Relaxed crystal structures

Tm3Mg11 (Immm), relaxed in r2SCAN:
{"group": "Immm", "cell": {"a": 4.932, "b": 11.166, "c": 12.514}, "sites": [["Tm", "2a", 0, 0, 0], ["Tm", "4i", 0, 0, 0.28], ["Mg", "2d", 0.5, 0, 0.5], ["Mg", "4h", 0, 0.1537, 0.5], ["Mg", "8l", 0, 0.2721, 0.1462], ["Mg", "8l", 0, 0.3732, 0.3684]]}

TmH2 (Fm-3m), relaxed in r2SCAN:
{"group": "Fm-3m", "cell": {"a": 5.058}, "sites": [["Tm", "4a", 0, 0, 0], ["H", "8c", 0.25, 0.25, 0.25]]}

TmH2 (Fm-3m), relaxed in PBEsol:
{"group": "Fm-3m", "cell": {"a": 5.027}, "sites": [["Tm", "4a", 0, 0, 0], ["H", "8c", 0.25, 0.25, 0.25]]}

CaTmS2 (Fd-3m), relaxed in r2SCAN:
{"group": "Fd-3m", "origin": 2, "cell": {"a": 11.061}, "sites": [["Tm", "16c", 0, 0, 0], ["Ca", "16d", 0.5, 0.5, 0.5], ["S", "32e", 0.2466, 0.2466, 0.2466]]}

TmMgS2 (Fd-3m), relaxed in r2SCAN:
{"group": "Fd-3m", "origin": 2, "cell": {"a": 10.621}, "sites": [["Tm", "16c", 0, 0, 0], ["Mg", "16d", 0.5, 0.5, 0.5], ["S", "32e", 0.2558, 0.2558, 0.2558]]}

Tm2HfN3 (Immm), relaxed in r2SCAN:
{"group": "Immm", "cell": {"a": 3.297, "b": 9.957, "c": 4.682}, "sites": [["Hf", "2a", 0, 0, 0], ["Tm", "4g", 0, 0.333, 0], ["N", "2c", 0.5, 0.5, 0], ["N", "4h", 0, 0.3436, 0.5]]}

Ca2Tm5S8 (I4/mmm), relaxed in r2SCAN:
{"group": "I4/mmm", "cell": {"a": 7.751, "c": 10.899}, "sites": [["Tm", "2b", 0, 0, 0.5], ["Tm", "8f", 0.25, 0.25, 0.25], ["Ca", "4c", 0, 0.5, 0], ["S", "4d", 0, 0.5, 0.25], ["S", "4e", 0, 0, 0.2505], ["S", "8h", 0.2544, 0.2544, 0]]}

CaTm5MgS8 (Immm), relaxed in r2SCAN:
{"group": "Immm", "cell": {"a": 7.639, "b": 7.707, "c": 10.828}, "sites": [["Mg", "2c", 0.5, 0.5, 0], ["Ca", "2b", 0, 0.5, 0.5], ["Tm", "2d", 0.5, 0, 0.5], ["Tm", "8k", 0.25, 0.25, 0.25], ["S", "4j", 0.5, 0, 0.2521], ["S", "4i", 0, 0, 0.2554], ["S", "8n", 0.2556, 0.2624, 0]]}

SrTm5MgS8 (Immm), relaxed in r2SCAN:
{"group": "Immm", "cell": {"a": 7.663, "b": 7.826, "c": 10.927}, "sites": [["Mg", "2c", 0.5, 0.5, 0], ["Sr", "2b", 0, 0.5, 0.5], ["Tm", "2d", 0.5, 0, 0.5], ["Tm", "8k", 0.25, 0.25, 0.25], ["S", "4j", 0.5, 0, 0.2569], ["S", "4i", 0, 0, 0.2556], ["S", "8n", 0.2528, 0.2687, 0]]}

Tm5Mg2S8 (I4/mmm), relaxed in r2SCAN:
{"group": "I4/mmm", "cell": {"a": 7.587, "c": 10.75}, "sites": [["Tm", "2b", 0, 0, 0.5], ["Tm", "8f", 0.25, 0.25, 0.25], ["Mg", "4c", 0, 0.5, 0], ["S", "4d", 0, 0.5, 0.25], ["S", "4e", 0, 0, 0.2489], ["S", "8h", 0.2495, 0.2495, 0]]}

Tm5Mg2S8 (Immm), relaxed in r2SCAN:
{"group": "Immm", "cell": {"a": 7.595, "b": 7.562, "c": 10.748}, "sites": [["Mg", "2c", 0.5, 0.5, 0], ["Mg", "2b", 0, 0.5, 0.5], ["Tm", "2d", 0.5, 0, 0.5], ["Tm", "8k", 0.25, 0.25, 0.25], ["S", "4j", 0.5, 0, 0.2457], ["S", "4i", 0, 0, 0.2545], ["S", "8n", 0.2621, 0.2529, 0]]}

CaTm5MgS8 (Immm), relaxed in PBEsol:
{"group": "Immm", "cell": {"a": 7.576, "b": 7.536, "c": 10.7}, "sites": [["Ca", "2c", 0.5, 0.5, 0], ["Mg", "2b", 0, 0.5, 0.5], ["Tm", "2d", 0.5, 0, 0.5], ["Tm", "8k", 0.25, 0.25, 0.25], ["S", "4j", 0.5, 0, 0.2462], ["S", "4i", 0, 0, 0.2447], ["S", "8n", 0.2483, 0.2412, 0]]}

CaTm5MgS8 (Cmc21), relaxed in r2SCAN:
{"group": "Cmc2_1", "cell": {"a": 3.802, "b": 12.614, "c": 26.214}, "sites": [["Ca", "4a", 0, 0.4274, 0.25], ["Tm", "4a", 0, 0.6401, 0.0272], ["Tm", "4a", 0, 0.3635, 0.9683], ["Mg", "4a", 0, 0.9104, 0.098], ["Tm", "4a", 0, 0.0921, 0.9085], ["Tm", "4a", 0, 0.1774, 0.1605], ["Tm", "4a", 0, 0.8214, 0.8402], ["S", "4a", 0, -0.0031, 0.004], ["S", "4a", 0, 0.2774, 0.0643], ["S", "4a", 0, 0.7315, 0.935], ["S", "4a", 0, 0.5443, 0.1212], ["S", "4a", 0, 0.4577, 0.8741], ["S", "4a", 0, 0.8188, 0.1816], ["S", "4a", 0, 0.1818, 0.8154], ["S", "4a", 0, 0.0879, 0.2493]]}

CaTm5MgS8 (P42/mmc), relaxed in r2SCAN:
{"group": "P4_2/mmc", "cell": {"a": 7.68, "c": 10.813}, "sites": [["Ca", "2a", 0, 0, 0], ["Tm", "2b", 0.5, 0.5, 0], ["Mg", "2c", 0, 0.5, 0], ["Tm", "8n", 0.2534, 0.2534, 0.25], ["S", "2e", 0, 0, 0.25], ["S", "2f", 0.5, 0.5, 0.25], ["S", "4i", 0, 0.5, 0.2447], ["S", "8q", 0.2436, 0.2618, 0]]}
